Relaxed point defects in TeSe4Cd5 (I-4)

Each is one defect in a periodic cell, named by the atoms that it adds and removes. Nearby atoms may have rearranged, and its site needn't be the most stable one. Unless it was free, the lattice is the bulk crystal's, which may come from another functional.

One Cd vacancy (Cd49Se40Te10, charge -2), relaxed in r2SCAN+rVV10:
99
Lattice="-9.7736 -9.7736 -6.1842 -14.6605 4.8868 -3.0921 9.7736 0 -12.3684" pbc="T T T"
Cd -9.885 -4.847 -20.028
Se -11.893 -3.849 -18.724
Se -3.905 -7.865 -18.566
Se -7.872 -5.866 -18.576
Te 0.155 -9.472 -18.321
Cd -12.59 -5.824 -17.202
Cd -6.926 -3.877 -17.108
Cd -2.755 -5.991 -17.027
Cd -10.865 -2.168 -17.048
Se -0.782 -6.951 -15.641
Se -10.766 -6.803 -15.484
Te -14.67 -4.904 -15.506
Te -4.876 -4.911 -15.491
Te 4.853 -4.9 -15.465
Se -8.828 -2.964 -15.494
Se 0.967 -3.003 -15.47
Se -12.753 -1.003 -15.525
Se -2.972 -0.983 -15.463
Se -6.788 0.995 -15.446
Cd -1.989 -8.656 -14.108
Cd -0.072 -5.037 -14.051
Cd -11.82 0.975 -14.07
Cd 2.012 -1.063 -14.025
Cd -7.753 -1.027 -14.037
Cd -2.043 1.045 -14.016
Cd -19.581 -4.87 -13.893
Cd -9.774 -4.89 -13.932
Cd -13.633 -2.878 -13.88
Cd -5.834 3.003 -13.946
Cd -5.909 -6.917 -13.825
Cd -3.864 -2.89 -13.834
Cd 5.916 -2.886 -13.838
Se -3.909 -7.886 -12.393
Se -17.638 -5.869 -12.369
Se -7.867 -5.877 -12.364
Se -1.906 -3.952 -12.4
Se -11.704 -3.929 -12.372
Se -15.627 -1.931 -12.393
Se -5.87 -1.934 -12.385
Se 3.913 -1.927 -12.378
Te -9.788 -0.006 -12.383
Te -0.01 -0.009 -12.379
Se -3.932 1.929 -12.384
Se -7.832 3.904 -12.377
Cd -12.616 -5.941 -10.9
Cd -2.878 -5.93 -10.934
Cd -6.909 -3.879 -10.905
Cd -16.716 -3.85 -10.914
Cd -4.894 0.01 -10.853
Cd -1.044 -2.056 -10.761
Cd -14.67 -0.01 -10.833
Cd 4.911 -0.008 -10.825
Cd -8.736 2.034 -10.754
Cd -8.742 -7.754 -10.682
Cd -10.801 -2.04 -10.731
Cd 1.018 2.03 -10.74
Se -10.752 -6.823 -9.251
Te -14.673 -4.893 -9.293
Te -4.903 -4.936 -9.253
Se -18.606 -2.978 -9.285
Se -8.812 -2.998 -9.276
Se 0.972 -2.987 -9.306
Se -12.748 -0.97 -9.268
Se -2.979 -0.988 -9.288
Se -6.814 0.951 -9.273
Se 2.964 0.961 -9.283
Se -10.746 2.967 -9.288
Se -6.811 -8.805 -9.227
Cd -7.744 -1.058 -7.819
Cd -17.56 -1.035 -7.825
Cd 2.016 -1.041 -7.836
Cd -11.813 1.044 -7.809
Cd -2.03 1.023 -7.841
Cd -11.654 -8.826 -7.688
Cd -9.673 -4.953 -7.652
Cd -5.915 2.871 -7.655
Cd -15.678 -6.929 -7.63
Cd -13.626 -2.881 -7.629
Cd -3.878 -2.881 -7.646
Cd -6.052 -6.863 -7.514
Se -11.698 -3.95 -6.189
Se -1.919 -3.917 -6.179
Se -15.641 -1.922 -6.2
Se -5.863 -1.947 -6.169
Te -9.781 -0.015 -6.187
Te -0.001 0.002 -6.186
Se -13.691 1.946 -6.164
Se -3.923 1.901 -6.192
Se -7.99 -6.047 -6.008
Cd -6.979 -3.98 -4.815
Cd -10.804 -2.066 -4.554
Cd -14.669 0.002 -4.645
Cd -4.875 -0.023 -4.622
Cd -12.789 3.935 -4.609
Cd -1.036 -2.02 -4.53
Cd -8.772 2.027 -4.535
Se -2.949 -0.953 -3.052
Se -6.815 0.958 -3.092
Se -10.763 2.979 -3.108
